Relaxed point defects in Al2AsP (P-4m2)

Each is one defect in a periodic cell, named by the atoms that it adds and removes. Nearby atoms may have rearranged, and its site needn't be the most stable one. Unless it was free, the lattice is the bulk crystal's, which may come from another functional.

One P vacancy (Al24As12P11, charge +3), relaxed in r2SCAN:
47
Lattice="-3.9431 -7.8862 -5.5773 3.9431 -7.8862 5.5773 -7.8862 3.9431 5.5773" pbc="T T T"
P -5.986 -5.922 -2.766
Al -1.988 -11.862 -1.469
Al -5.939 -7.926 -1.468
Al -5.936 -3.919 -1.493
Al -1.963 -8.381 -1.118
Al -1.983 -3.446 -1.101
As -3.931 -11.825 -0.005
As -3.982 -7.87 -0.007
As -7.902 -3.979 -0.011
As -4.007 -3.962 0.015
Al -0.509 -13.789 1.1
Al -7.372 -1.969 1.115
Al -3.976 -9.867 1.437
Al -7.819 -5.942 1.436
Al -0.037 -9.844 1.475
Al -3.904 -5.928 1.466
Al -0.021 -5.915 1.473
Al -3.907 -1.957 1.457
Al -0.005 -1.972 1.467
P -9.827 -5.962 2.736
P -5.937 -9.853 2.768
P -2.004 -9.835 2.781
P -5.882 -5.935 2.785
P -1.964 -5.907 2.8
P -5.852 -1.975 2.845
P -1.952 -1.996 2.79
Al -5.916 -11.789 4.1
Al -5.904 -7.915 4.099
Al -1.964 -7.868 4.124
Al 1.944 -7.852 4.118
Al -5.874 -3.995 4.127
Al -5.888 0.046 4.124
Al -1.965 -3.95 4.15
As -0.007 -7.889 5.582
As -7.868 -7.831 5.557
As -3.959 -7.845 5.575
As -7.834 -3.927 5.586
As -3.934 -3.946 5.578
As -7.842 -0.013 5.59
As -3.938 0 5.569
As -7.874 3.908 5.559
Al -3.914 -5.886 7.026
Al -0.059 -5.906 6.999
Al -3.953 -1.972 6.99
P -5.918 -5.87 8.328
P -5.91 -1.974 8.343
P -1.983 -5.89 8.379

One P vacancy (Al24As12P11, charge -3), loosely relaxed in r2SCAN:
47
Lattice="-3.9431 -7.8862 -5.5773 3.9431 -7.8862 5.5773 -7.8862 3.9431 5.5773" pbc="T T T"
Al -3.831 -6.084 -3.936
P -5.972 -5.933 -2.814
Al -1.962 -6.781 -2.166
Al -1.928 -11.751 -1.463
Al -5.905 -3.966 -1.477
Al -5.878 -7.862 -1.403
Al -1.991 -4.263 -1.401
As -3.795 -7.77 -0.15
As -0.133 -7.832 -0.128
As -3.937 -11.799 -0.019
As -7.845 -3.993 -0.037
As -3.973 -3.899 0.041
As -0.002 -11.928 0.081
As 0.016 -3.928 0.057
Al -3.921 -9.742 1.337
Al -0.008 -9.818 1.353
Al 0.023 -5.961 1.414
Al -3.984 -5.923 1.42
Al -7.912 -5.93 1.467
Al -3.919 -1.951 1.472
Al 0.101 -1.962 1.475
Al -7.98 -2.19 1.671
P 1.917 -9.993 2.801
P -5.88 -9.857 2.767
P -1.98 -9.856 2.751
P -5.916 -5.938 2.836
P -1.986 -5.937 2.795
P 1.977 -5.934 2.81
P -9.813 -5.743 2.848
P -5.845 -1.981 2.821
P -1.93 -1.959 2.798
Al -5.906 -11.848 4.14
Al 1.965 -7.97 4.105
Al -1.975 -3.949 4.121
Al -5.931 -7.918 4.193
Al -2.026 -7.924 4.162
Al -5.946 -3.939 4.187
Al -5.922 -0.029 4.172
As -0.014 -7.882 5.568
As -3.938 -4.005 5.61
As -3.93 -0.031 5.602
As -3.976 -8.035 5.682
Al -3.992 -6.002 7.046
Al -0.026 -5.896 7.003
Al -3.943 -2.006 7.034
P -1.992 -5.943 8.367
As -3.97 -3.975 11.115

One P vacancy (Al24As12P11, charge +1), relaxed in r2SCAN:
47
Lattice="-3.9431 -7.8862 -5.5773 3.9431 -7.8862 5.5773 -7.8862 3.9431 5.5773" pbc="T T T"
P -5.913 -5.9 -2.753
Al -5.93 -7.899 -1.453
Al -1.979 -7.937 -1.463
Al -1.983 -3.906 -1.471
Al -1.966 -11.846 -1.421
Al -5.932 -3.911 -1.431
As -3.939 -11.827 -0.004
As -3.944 -7.865 -0.037
As -3.947 -3.969 -0.024
As -11.798 -3.937 0.025
As -7.912 -3.938 0.028
Al -3.93 -9.851 1.416
Al -0.018 -9.832 1.433
Al -7.876 -5.931 1.429
Al -3.939 -5.923 1.439
Al -0.012 -5.918 1.447
Al -3.939 -1.978 1.413
Al -0.031 -1.992 1.422
Al -0.03 -13.789 1.456
Al -7.863 -1.968 1.452
P -9.864 -5.934 2.749
P -5.901 -9.842 2.773
P -1.978 -9.844 2.787
P -5.909 -5.92 2.782
P -1.981 -5.927 2.8
P -5.911 -1.982 2.801
P -1.984 -1.986 2.782
Al -5.907 -11.813 4.119
Al -5.904 -7.885 4.126
Al -5.901 -3.956 4.132
Al -1.971 -3.95 4.133
Al -5.903 0.005 4.126
Al -1.97 -7.895 4.152
Al 1.975 -7.867 4.161
As -7.892 -3.921 5.54
As -7.898 -0.026 5.538
As -7.855 -7.874 5.599
As -3.96 -7.885 5.608
As 0.003 -7.882 5.587
As -3.938 -3.94 5.574
As -3.943 -0.006 5.573
Al -3.921 -5.896 7.013
Al 0.012 -5.904 7.01
Al -3.936 -1.972 7.01
P -5.909 -5.895 8.334
P -1.955 -5.905 8.369
P -5.909 -1.972 8.357

One P vacancy (Al24As12P11, charge -1), relaxed in r2SCAN:
47
Lattice="-3.9431 -7.8862 -5.5773 3.9431 -7.8862 5.5773 -7.8862 3.9431 5.5773" pbc="T T T"
As -3.895 -7.692 -5.424
P -5.962 -5.873 -2.765
Al -1.663 -7.724 -1.834
Al -2.305 -4.09 -1.793
Al -1.972 -11.8 -1.468
Al -5.86 -7.878 -1.481
Al -5.967 -3.92 -1.415
As -3.757 -7.807 -0.209
As -0.183 -3.996 -0.183
As -3.941 -11.807 -0.016
As -0.021 -11.766 -0.004
As -7.902 -3.993 0.024
As -3.981 -3.918 0.002
Al -3.888 -9.774 1.343
Al -0.025 -1.981 1.315
Al 0.002 -9.785 1.434
Al -7.859 -6.001 1.399
Al -3.93 -5.933 1.381
Al -0.025 -5.899 1.394
Al -3.936 -1.959 1.44
Al 0.125 -13.464 1.776
Al -8.032 -2.294 1.803
P -9.867 -5.946 2.676
P -5.864 -9.835 2.764
P -1.982 -9.833 2.793
P 1.953 -9.791 2.819
P -5.878 -5.965 2.785
P -1.993 -5.958 2.806
P -5.868 -2.016 2.821
P -1.946 -1.984 2.754
Al -1.963 -3.955 4.108
Al -5.946 -0.041 4.148
Al -5.932 -11.799 4.173
Al -5.892 -7.907 4.193
Al -2.047 -7.926 4.229
Al 2.004 -7.805 4.218
Al -5.84 -3.981 4.153
As -7.847 -3.927 5.536
As -3.908 -0.075 5.54
As -0.018 -7.851 5.607
As -3.89 -4.014 5.609
As -4.019 -8.077 5.791
Al -0.032 -5.873 7.043
Al -3.919 -2.008 7.021
Al -3.963 -5.981 7.063
P -5.921 -1.949 8.34
P -1.993 -5.909 8.418

One P vacancy (Al24As12P11, charge -2, atomic moments summing to 0.4 μB), loosely relaxed in r2SCAN:
47
Lattice="-3.9431 -7.8862 -5.5773 3.9431 -7.8862 5.5773 -7.8862 3.9431 5.5773" pbc="T T T"
Al -3.867 -6.045 -3.862
P -6.007 -5.918 -2.787
Al -1.959 -7.134 -2.119
Al -1.993 -4.19 -1.532
Al -5.933 -3.947 -1.455
Al -1.941 -11.751 -1.437
Al -5.898 -7.87 -1.423
As -3.812 -7.782 -0.163
As -0.104 -7.833 -0.13
As -3.947 -11.801 -0.013
As -7.868 -7.912 0.033
As -0.012 -3.967 -0.018
As -7.863 -3.944 0.019
As -3.942 -3.941 -0.014
As -0.003 -11.92 0.094
Al -3.916 -9.754 1.345
Al -0.026 -9.813 1.357
Al 0.005 -5.956 1.415
Al -3.973 -5.933 1.416
Al -3.893 -1.973 1.431
Al 0.053 -1.98 1.416
Al -7.886 -5.919 1.454
Al -7.953 -2.147 1.76
P -1.985 -9.852 2.761
P 1.921 -9.936 2.776
P -5.872 -9.844 2.777
P -5.905 -5.943 2.836
P -1.993 -5.942 2.799
P 1.97 -5.903 2.797
P -9.839 -5.764 2.786
P -5.803 -1.99 2.818
P -1.931 -1.97 2.78
Al 1.969 -7.92 4.122
Al -1.975 -3.949 4.116
Al -5.902 -11.826 4.156
Al -5.921 -7.917 4.211
Al -2.031 -7.926 4.175
Al -5.914 -3.944 4.18
Al -5.895 -0.026 4.157
As -0.014 -7.882 5.567
As 3.926 -7.879 5.569
As -3.926 -3.987 5.612
As -3.975 -8.026 5.716
Al -3.974 -5.974 7.043
Al -0.04 -5.898 7.005
Al -3.933 -1.996 7.043
P -1.991 -5.924 8.384

One As vacancy (Al24As11P12, charge +3), relaxed in r2SCAN:
47
Lattice="-3.9431 -7.8862 -5.5773 3.9431 -7.8862 5.5773 -7.8862 3.9431 5.5773" pbc="T T T"
P -5.965 -5.922 -2.748
P -1.94 -5.913 -2.745
Al -1.992 -11.845 -1.406
Al -5.894 -7.891 -1.396
Al -1.992 -7.883 -1.39
Al -5.942 -3.921 -1.401
Al -2.004 -3.924 -1.397
As -3.956 -11.813 -0.002
As -3.943 -7.875 0.024
As -3.965 -3.96 0.017
As -7.931 -3.943 0.069
Al -0.027 -9.867 1.412
Al -3.919 -9.843 1.425
Al -7.87 -5.963 1.443
Al -0.025 -5.913 1.404
Al -3.961 -2.006 1.435
Al -7.879 -1.922 1.44
Al -3.946 -5.919 1.464
Al -0.009 -13.405 1.77
Al 0.004 -2.36 1.755
P -1.968 -9.871 2.795
P -5.925 -9.827 2.761
P -9.817 -5.908 2.83
P -5.92 -5.918 2.793
P -1.959 -5.907 2.782
P -5.92 -1.967 2.782
P -2.004 -1.956 2.811
Al -5.52 -11.83 3.828
Al 1.578 -7.888 3.807
Al -5.865 -7.874 4.132
Al -1.964 -7.882 4.111
Al -1.989 -3.963 4.146
Al -5.927 -3.944 4.113
Al -5.866 -0.013 4.124
As -7.868 -7.924 5.539
As -3.962 -3.941 5.55
As -7.867 0.034 5.532
As -3.916 -7.881 5.567
As 0.025 -7.9 5.602
As -7.88 -3.948 5.569
As -3.934 -0.009 5.575
Al -3.938 -5.895 6.957
Al 0.011 -5.895 6.97
Al -3.937 -1.991 6.966
P -5.9 -5.959 8.325
P -1.978 -5.948 8.326
P -5.901 -1.932 8.327

One As vacancy (Al24As11P12, charge -3), relaxed in r2SCAN:
47
Lattice="-3.9431 -7.8862 -5.5773 3.9431 -7.8862 5.5773 -7.8862 3.9431 5.5773" pbc="T T T"
Al -3.913 -6.485 -3.935
P -1.945 -9.844 -2.704
P -5.946 -5.919 -2.741
P -1.914 -5.899 -2.697
Al -1.901 -11.86 -1.417
Al -5.955 -7.873 -1.411
Al -1.925 -7.875 -1.393
Al -6.065 -3.939 -1.415
Al -1.968 -3.909 -1.386
As -8.21 -3.938 -0.087
As -3.909 -11.842 0.002
As -3.943 -7.876 0.014
As -4.024 -3.933 0.012
As 0.033 -12.133 0.093
As 0.035 -7.894 0.071
As -0.02 -3.641 0.113
Al 0.037 -9.998 1.416
Al -3.92 -9.858 1.444
Al -7.957 -5.875 1.421
Al 0.036 -5.794 1.42
Al -7.935 -1.985 1.405
Al -3.941 -1.925 1.429
Al -3.951 -5.906 1.468
Al 0.008 -1.344 1.599
P -5.93 -9.836 2.726
P -1.939 -9.874 2.784
P -5.962 -5.921 2.78
P -1.938 -5.909 2.784
P -5.948 -1.957 2.763
P -2 -1.938 2.818
Al -6.507 -11.851 3.929
Al 2.576 -7.922 3.994
Al -5.945 -7.919 4.128
Al -1.821 -7.897 4.133
Al -5.932 -3.939 4.121
Al -1.942 -3.934 4.126
Al -6.006 0.024 4.13
As -3.892 -7.917 5.492
As 0.289 -7.898 5.476
As -3.939 -3.944 5.553
As -4.009 0.031 5.563
Al -3.948 -5.965 6.958
Al 0.035 -5.972 6.985
Al -3.964 -1.943 6.982
P -5.884 -5.968 8.327
P -1.977 -5.969 8.277
P -5.889 -1.952 8.351

One As vacancy (Al24As11P12, charge +1), relaxed in r2SCAN:
47
Lattice="-3.9431 -7.8862 -5.5773 3.9431 -7.8862 5.5773 -7.8862 3.9431 5.5773" pbc="T T T"
P -5.923 -5.944 -2.799
Al -5.93 -3.953 -1.456
Al -2.008 -3.96 -1.451
Al -1.984 -11.808 -1.448
Al -5.922 -7.893 -1.426
Al -1.982 -7.892 -1.417
As -3.94 -11.82 0.004
As -3.957 -7.899 0.024
As -7.933 -3.956 0.007
As -3.968 -3.955 0.004
As -0.015 -3.92 -0.022
Al -0.013 -13.818 1.43
Al -7.884 -5.925 1.442
Al -3.944 -5.922 1.447
Al -7.887 -1.971 1.429
Al -3.955 -1.98 1.439
Al -0.007 -1.928 1.406
Al -3.943 -9.872 1.463
Al 0.009 -9.856 1.47
Al 0.013 -5.916 1.467
P -5.942 -9.869 2.813
P -1.964 -9.863 2.801
P -9.869 -5.886 2.764
P -5.917 -5.915 2.79
P -1.96 -5.91 2.788
P -9.871 -2.003 2.767
P -5.924 -1.976 2.783
P -1.967 -1.94 2.76
Al -5.961 -11.835 4.146
Al -5.891 -7.881 4.129
Al -1.931 -7.881 4.125
Al -5.911 -3.944 4.129
Al -1.946 -3.932 4.113
Al -5.923 -0.011 4.125
Al 2.009 -7.883 4.151
As -7.874 -7.908 5.555
As -3.911 -7.887 5.567
As 0.048 -7.877 5.606
As -7.876 -3.945 5.581
As -3.928 -3.931 5.551
As -3.956 0 5.573
Al -3.934 -5.909 6.983
Al -0.013 -5.89 7.028
Al -3.935 -1.97 6.997
P -5.874 -5.914 8.383
P -2.004 -5.913 8.382
P -5.872 -1.966 8.388

One As vacancy (Al24As11P12, charge -1), relaxed in r2SCAN:
47
Lattice="-3.9431 -7.8862 -5.5773 3.9431 -7.8862 5.5773 -7.8862 3.9431 5.5773" pbc="T T T"
Al -3.924 -6.395 -3.996
P -1.951 -9.842 -2.704
P -5.938 -5.921 -2.742
P -1.933 -5.914 -2.707
Al -1.911 -11.862 -1.417
Al -5.977 -7.871 -1.399
Al -1.919 -7.878 -1.373
Al -6.06 -3.945 -1.414
Al -1.997 -3.911 -1.401
As -8.193 -3.943 -0.073
As -3.909 -11.841 0.004
As -3.957 -7.88 0.012
As -4.031 -3.932 0.022
As 0.041 -7.885 0.069
As -0.03 -3.679 0.079
Al 0.026 -9.98 1.437
Al -3.933 -9.865 1.439
Al -7.954 -5.867 1.432
Al 0.023 -5.801 1.444
Al -7.932 -1.996 1.411
Al -3.932 -1.93 1.44
Al -3.964 -5.912 1.462
Al 0.005 -1.457 1.569
P -5.936 -9.858 2.73
P -1.951 -9.881 2.785
P -5.959 -5.918 2.787
P -1.952 -5.9 2.783
P -5.947 -1.954 2.768
P -1.997 -1.939 2.834
Al -6.438 -11.85 3.996
Al 2.494 -7.907 4.011
Al -5.913 -7.929 4.116
Al -1.802 -7.894 4.111
Al -5.92 -3.933 4.122
Al -1.944 -3.932 4.138
Al -6.002 0.038 4.117
As -3.858 -7.93 5.492
As 0.293 -7.9 5.494
As -7.836 -8.148 5.643
As -3.937 -3.943 5.559
As -4.018 0.042 5.567
Al -3.934 -5.98 6.94
Al 0.043 -5.958 6.989
Al -3.952 -1.93 6.965
P -5.876 -5.961 8.32
P -1.98 -5.946 8.279
P -5.881 -1.948 8.338

One As vacancy (Al24As11P12, charge -2, atomic moments summing to 0.2 μB), relaxed in r2SCAN:
47
Lattice="-3.9431 -7.8862 -5.5773 3.9431 -7.8862 5.5773 -7.8862 3.9431 5.5773" pbc="T T T"
Al -3.917 -6.451 -3.965
P -1.95 -9.844 -2.706
P -5.942 -5.922 -2.743
P -1.924 -5.905 -2.702
Al -1.904 -11.861 -1.418
Al -5.966 -7.873 -1.405
Al -1.922 -7.876 -1.386
Al -6.064 -3.944 -1.417
Al -1.979 -3.91 -1.392
As -8.203 -3.939 -0.081
As -3.909 -11.842 0.001
As -3.949 -7.878 0.014
As -4.028 -3.932 0.015
As 0.04 -12.116 0.083
As 0.036 -7.891 0.069
As -0.024 -3.658 0.103
Al 0.033 -9.991 1.426
Al -3.927 -9.862 1.441
Al -7.956 -5.87 1.426
Al 0.03 -5.799 1.431
Al -7.935 -1.989 1.408
Al -3.936 -1.927 1.433
Al -3.957 -5.908 1.465
Al 0.006 -1.389 1.579
P -5.933 -9.845 2.729
P -1.944 -9.878 2.784
P -5.96 -5.917 2.784
P -1.945 -5.904 2.784
P -5.947 -1.956 2.764
P -1.997 -1.937 2.823
Al -6.476 -11.85 3.964
Al 2.543 -7.915 4.007
Al -5.932 -7.922 4.124
Al -1.811 -7.895 4.123
Al -5.927 -3.935 4.123
Al -1.944 -3.931 4.131
Al -6.007 0.03 4.124
As -3.876 -7.923 5.491
As 0.292 -7.898 5.483
As -3.938 -3.944 5.557
As -4.015 0.037 5.565
Al -3.942 -5.974 6.951
Al 0.039 -5.965 6.986
Al -3.958 -1.936 6.974
P -5.88 -5.964 8.326
P -1.978 -5.959 8.279
P -5.885 -1.952 8.347

One Al vacancy (Al23As12P12, charge -3), relaxed in r2SCAN:
47
Lattice="-3.9431 -7.8862 -5.5773 3.9431 -7.8862 5.5773 -7.8862 3.9431 5.5773" pbc="T T T"
P -1.987 -9.835 -2.789
P -5.899 -5.913 -2.841
Al -5.94 -7.802 -1.498
Al -1.933 -7.801 -1.5
Al -5.963 -4.025 -1.493
Al -1.935 -4.03 -1.5
Al -1.869 -11.792 -1.406
As -7.885 -7.896 0.02
As -3.937 -7.888 -0.034
As 0.001 -7.904 0.026
As -7.903 -3.916 0.005
As -3.941 -3.941 -0.048
As 0.002 -3.932 0.025
As -0.007 -15.606 0.093
As -0.005 -11.994 0.086
Al -0.001 -9.962 1.359
Al -3.957 -9.859 1.429
Al -7.906 -5.89 1.441
Al -3.939 -5.907 1.401
Al 0.029 -5.916 1.442
Al -3.915 -1.974 1.411
Al 0.018 -1.87 1.355
Al -7.935 -1.973 1.51
P -9.885 -1.971 2.74
P -5.917 -9.865 2.806
P -1.973 -9.876 2.771
P 1.941 -9.887 2.783
P -5.9 -5.91 2.772
P -1.967 -5.917 2.785
P 1.97 -5.922 2.826
P -5.878 -1.971 2.776
P -1.948 -1.955 2.774
Al -1.977 -7.911 4.132
Al -5.929 -3.939 4.131
Al -1.957 -3.923 4.126
Al -5.922 0.001 4.139
Al -6.016 -11.859 4.194
Al -6.021 -7.871 4.18
Al 2.072 -7.933 4.175
As -3.963 -7.905 5.564
As 0.014 -7.878 5.556
As 0.017 -3.956 5.566
As -3.943 -3.948 5.58
Al -3.975 -5.943 7.025
Al 0.033 -5.922 7.075
Al -3.954 -1.974 7.05
P -1.994 -5.923 8.351

One Al vacancy (Al23As12P12, charge -2, atomic moments summing to 0.5 μB), relaxed in r2SCAN:
47
Lattice="-3.9431 -7.8862 -5.5773 3.9431 -7.8862 5.5773 -7.8862 3.9431 5.5773" pbc="T T T"
P -5.888 -5.911 -2.851
P -1.97 -9.826 -2.77
P -2.006 -5.91 -2.835
Al -5.941 -7.786 -1.488
Al -1.943 -7.792 -1.484
Al -5.956 -4.043 -1.478
Al -1.944 -4.034 -1.479
Al -1.942 -11.828 -1.443
As -0.005 -15.611 0.014
As -0.002 -11.983 0.002
As -7.885 -7.891 0.02
As -3.941 -7.881 -0.032
As -0.001 -7.944 0.023
As -7.893 -3.911 0.022
As -3.944 -3.942 -0.032
As -0.003 -3.893 0.028
Al -0.005 -9.983 1.438
Al -3.932 -9.857 1.407
Al -7.902 -5.896 1.439
Al -3.944 -5.91 1.408
Al 0.002 -5.917 1.426
Al -3.921 -1.978 1.423
Al 0.013 -1.848 1.434
Al -7.929 -1.97 1.526
P -5.896 -9.868 2.77
P -1.98 -9.894 2.793
P 1.957 -9.893 2.803
P -5.908 -5.916 2.781
P -1.974 -5.919 2.783
P 1.955 -5.926 2.786
P -5.88 -1.967 2.791
P -1.959 -1.94 2.794
Al -5.946 -7.902 4.14
Al -1.972 -7.908 4.131
Al 2.001 -7.903 4.145
Al -5.924 -3.943 4.135
Al -1.961 -3.928 4.122
Al -5.919 0.008 4.147
Al -5.946 -11.83 4.158
As -3.947 -7.91 5.576
As 0.001 -7.877 5.573
As -3.94 -3.952 5.577
As 0.005 -3.966 5.57
Al -3.968 -5.937 7.022
Al -3.949 -1.976 7.03
Al 0.034 -5.921 7.086
P -1.998 -5.916 8.361

One interstitial P atom (Al24As12P13, charge +1), relaxed in r2SCAN:
49
Lattice="-3.9431 -7.8862 -5.5773 3.9431 -7.8862 5.5773 -7.8862 3.9431 5.5773" pbc="T T T"
P -6.033 -5.819 -2.814
P -2.097 -5.616 -2.847
P -3.185 -7.366 -2.109
Al -1.973 -12.063 -1.488
Al -5.97 -7.831 -1.544
Al -1.537 -8.695 -1.429
Al -6 -3.894 -1.43
Al -2.04 -3.813 -1.347
As -0.023 -15.733 -0.015
As -7.963 -3.955 0.028
As -4.029 -3.868 0.019
As -0.049 -3.924 0.014
As -4.084 -7.733 0.051
Al -7.805 -6.012 1.329
Al -0.138 -13.727 1.39
Al -3.895 -9.866 1.387
Al -0.047 -5.891 1.429
Al 0 -1.92 1.436
Al 0.014 -9.909 1.481
Al -3.945 -5.779 1.494
Al -7.914 -1.995 1.471
Al -3.985 -1.91 1.458
P -9.778 -6.357 2.586
P -5.896 -9.838 2.72
P 1.97 -9.857 2.796
P -1.981 -9.826 2.782
P -5.921 -5.922 2.787
P -1.979 -5.901 2.799
P -5.954 -1.969 2.809
P -1.974 -1.941 2.759
Al -5.954 -11.804 4.102
Al -5.916 -7.902 4.113
Al 1.94 -7.925 4.138
Al -5.87 -3.951 4.119
Al -1.967 -3.908 4.102
Al -5.983 0.01 4.131
Al -2.003 -7.873 4.152
As -7.92 -7.855 5.507
As -3.913 -3.974 5.549
As 0.009 -3.927 5.513
As -3.962 -0.063 5.479
As -3.98 -7.912 5.599
As -0.031 -7.849 5.581
As -7.785 -3.984 5.642
Al -3.967 -5.923 7.008
Al -0.091 -5.863 6.996
Al -3.94 -1.998 6.96
P -5.922 -2.118 8.292
P -2.027 -5.904 8.368

One interstitial P atom (Al24As12P13, charge +3), loosely relaxed in r2SCAN:
49
Lattice="-3.9431 -7.8862 -5.5773 3.9431 -7.8862 5.5773 -7.8862 3.9431 5.5773" pbc="T T T"
As -3.973 -7.858 -5.524
P -6.075 -5.919 -2.665
Al -2.005 -11.892 -1.454
Al -1.981 -7.971 -1.463
Al -1.99 -3.874 -1.471
Al -5.922 -7.941 -1.403
Al -5.925 -3.885 -1.44
As -7.861 -7.908 0.049
As -3.934 -7.894 -0.015
As -3.954 -3.974 -0.021
As -0.028 -3.958 -0.027
As -7.943 -3.938 0.042
Al -3.93 -9.873 1.411
Al 0.004 -9.815 1.437
Al -3.915 -5.936 1.417
Al -0.04 -5.925 1.424
Al -3.848 -2.007 1.426
Al -7.892 -5.966 1.498
Al 0.017 -2.029 1.474
Al -0.273 -13.776 1.556
Al -7.605 -1.986 1.585
P -9.849 -1.978 2.699
P -5.915 -9.893 2.797
P -1.971 -9.873 2.754
P 1.957 -9.823 2.779
P -9.848 -5.975 2.799
P -5.883 -5.884 2.766
P -1.983 -5.938 2.795
P 1.942 -5.924 2.758
P -1.93 -1.995 2.808
P -5.732 -2.005 2.894
Al -5.965 -11.932 4.039
Al -5.906 -7.843 4.041
Al -1.918 -7.924 4.081
Al 1.913 -7.846 4.098
Al -1.946 -3.974 4.134
Al -5.866 -3.986 4.194
Al -5.888 -0.028 4.204
As -7.894 -3.934 5.536
As -3.926 -7.956 5.6
As -7.864 -7.907 5.594
As -0.003 -7.91 5.601
As -3.891 -3.984 5.604
As 0.007 -3.973 5.595
P -5.882 -9.906 5.844
Al -3.974 -5.926 7.045
Al -0.06 -5.933 7.012
Al -3.968 -2.008 7.029
P -2.009 -6.01 8.371

One interstitial P atom (Al24As12P13, charge -1), loosely relaxed in r2SCAN:
49
Lattice="-3.9431 -7.8862 -5.5773 3.9431 -7.8862 5.5773 -7.8862 3.9431 5.5773" pbc="T T T"
As -3.972 -7.872 -5.507
P -1.999 -9.965 -2.811
P -6.035 -5.92 -2.808
P -2.776 -6.258 -2.014
Al -2.013 -3.971 -1.495
Al -2.032 -11.864 -1.435
Al -5.918 -7.876 -1.437
Al -5.923 -3.982 -1.436
Al -2.035 -8.231 -1.236
As -0.089 -11.841 0.009
As 0.009 -7.936 0.023
As -7.881 -4.003 0.009
As -0.045 -3.963 -0.031
As -3.969 -3.896 0.035
As -4.049 -8.017 0.153
Al -7.578 -1.957 1.266
Al -3.951 -5.924 1.418
Al -0.017 -5.916 1.399
Al -0.03 -1.998 1.432
Al -0.018 -13.799 1.533
Al -0.01 -9.888 1.472
Al -7.88 -5.956 1.47
Al -3.92 -1.95 1.466
Al -4.033 -9.949 1.556
P -9.547 -1.209 2.054
P -1.963 -5.885 2.74
P -1.999 -9.882 2.804
P -5.915 -5.953 2.809
P 1.93 -5.915 2.786
P -5.834 -1.987 2.839
P -1.959 -1.971 2.81
P -5.99 -9.912 2.882
P 1.92 -9.785 2.859
Al -1.919 -7.852 4.053
Al -5.919 -3.985 4.142
Al -2.004 -3.947 4.142
Al -5.968 -11.867 4.212
Al -5.945 -7.919 4.2
Al 1.958 -7.831 4.167
Al -5.943 -0.008 4.159
As -3.846 -7.823 5.466
As -0.022 -7.872 5.593
As -3.966 -3.971 5.604
As -0.058 -3.965 5.602
As -3.956 -0.028 5.593
Al -0.111 -5.923 7.047
Al -3.973 -1.995 7.041
Al -4.021 -5.954 7.055
P -2.057 -5.93 8.404

One interstitial P atom (Al24As12P13, charge -3), loosely relaxed in r2SCAN:
49
Lattice="-3.9431 -7.8862 -5.5773 3.9431 -7.8862 5.5773 -7.8862 3.9431 5.5773" pbc="T T T"
Al -3.651 -6.131 -4.063
P -5.793 -5.985 -2.867
P -1.939 -10.211 -2.429
P -1.931 -5.541 -2.44
Al -1.955 -7.867 -1.622
Al -5.738 -3.969 -1.618
Al -5.941 -7.86 -1.4
Al -1.966 -12.131 -1.249
Al -1.913 -3.629 -1.245
As -7.652 -3.958 -0.239
As -3.91 -7.875 -0.032
As -7.932 -7.822 0.043
As 0.042 -11.999 0.09
As -3.944 -3.862 0.055
As 0.055 -3.769 0.142
Al -0.025 -9.885 1.312
Al -3.967 -9.855 1.415
Al -4 -5.899 1.413
Al -0.068 -5.868 1.37
Al -8.136 -5.754 1.492
Al -8.13 -2.141 1.487
Al -3.986 -1.93 1.508
P -9.86 -3.939 1.57
Al 0.256 -1.752 1.565
P -1.949 -9.832 2.702
P 1.9 -9.82 2.695
P 1.879 -5.957 2.717
P -5.997 -5.893 2.745
P -5.939 -9.876 2.784
P -2.022 -5.916 2.777
P -6.002 -1.964 2.781
P -1.934 -1.922 2.795
Al 1.775 -7.896 3.979
Al -5.981 -7.875 4.1
Al -2.061 -7.908 4.137
Al -5.938 -3.933 4.106
Al -1.974 -3.92 4.112
Al -5.947 -11.846 4.244
Al -5.966 -0.02 4.169
As 3.676 -7.9 5.354
As -7.919 -3.922 5.515
As -4.03 -7.96 5.587
As -0.094 -7.888 5.571
As -0.061 -4.018 5.648
As -3.952 -3.946 5.561
Al -3.959 -5.947 7.002
Al -3.979 -1.953 7.012
Al -0.006 -5.963 7.087
P -2.001 -5.939 8.4

One interstitial P atom (Al24As12P13, charge +2, atomic moments summing to 0.5 μB), loosely relaxed in r2SCAN:
49
Lattice="-3.9431 -7.8862 -5.5773 3.9431 -7.8862 5.5773 -7.8862 3.9431 5.5773" pbc="T T T"
As -3.935 -7.867 -5.53
P -1.967 -9.867 -2.717
P -5.975 -5.915 -2.741
P -1.972 -5.917 -2.614
Al -5.91 -3.907 -1.467
Al -1.962 -11.882 -1.439
Al -5.926 -7.899 -1.42
Al -1.966 -7.926 -1.344
Al -1.985 -3.908 -1.34
As -7.895 -7.871 0.012
As -3.965 -7.891 0.014
As 0.027 -7.898 0.036
As -7.943 -3.925 -0.013
As -3.991 -3.941 0.03
As -0.002 -3.936 0.057
Al -3.923 -9.888 1.37
Al -3.945 -5.925 1.43
Al 0.047 -9.862 1.457
Al -7.949 -5.94 1.488
Al -0.013 -5.927 1.465
Al -3.91 -1.98 1.458
Al 0.023 -1.988 1.51
Al -0.028 -13.79 1.58
Al -7.818 -1.987 1.688
P -5.935 -9.895 2.643
P -1.965 -9.885 2.735
P -5.931 -5.875 2.749
P 1.977 -9.876 2.835
P -1.993 -5.943 2.792
P -1.962 -1.977 2.817
P -5.828 -1.986 2.876
Al -5.992 -11.906 3.962
Al -5.943 -7.879 3.971
Al -1.925 -7.942 4.076
Al 1.959 -7.872 4.127
Al -1.957 -3.973 4.127
Al -5.904 -3.975 4.174
Al -5.933 -0.01 4.189
P -5.722 -9.929 5.586
As -3.945 -7.989 5.556
As -7.836 -7.919 5.588
As 0 -7.916 5.584
As -3.923 -4.009 5.573
As 0.014 -3.987 5.564
Al -4 -5.954 7.031
Al -0.011 -5.94 6.999
Al -4.003 -2.002 6.95
P -2.002 -6.014 8.319
P -5.911 -1.99 8.36
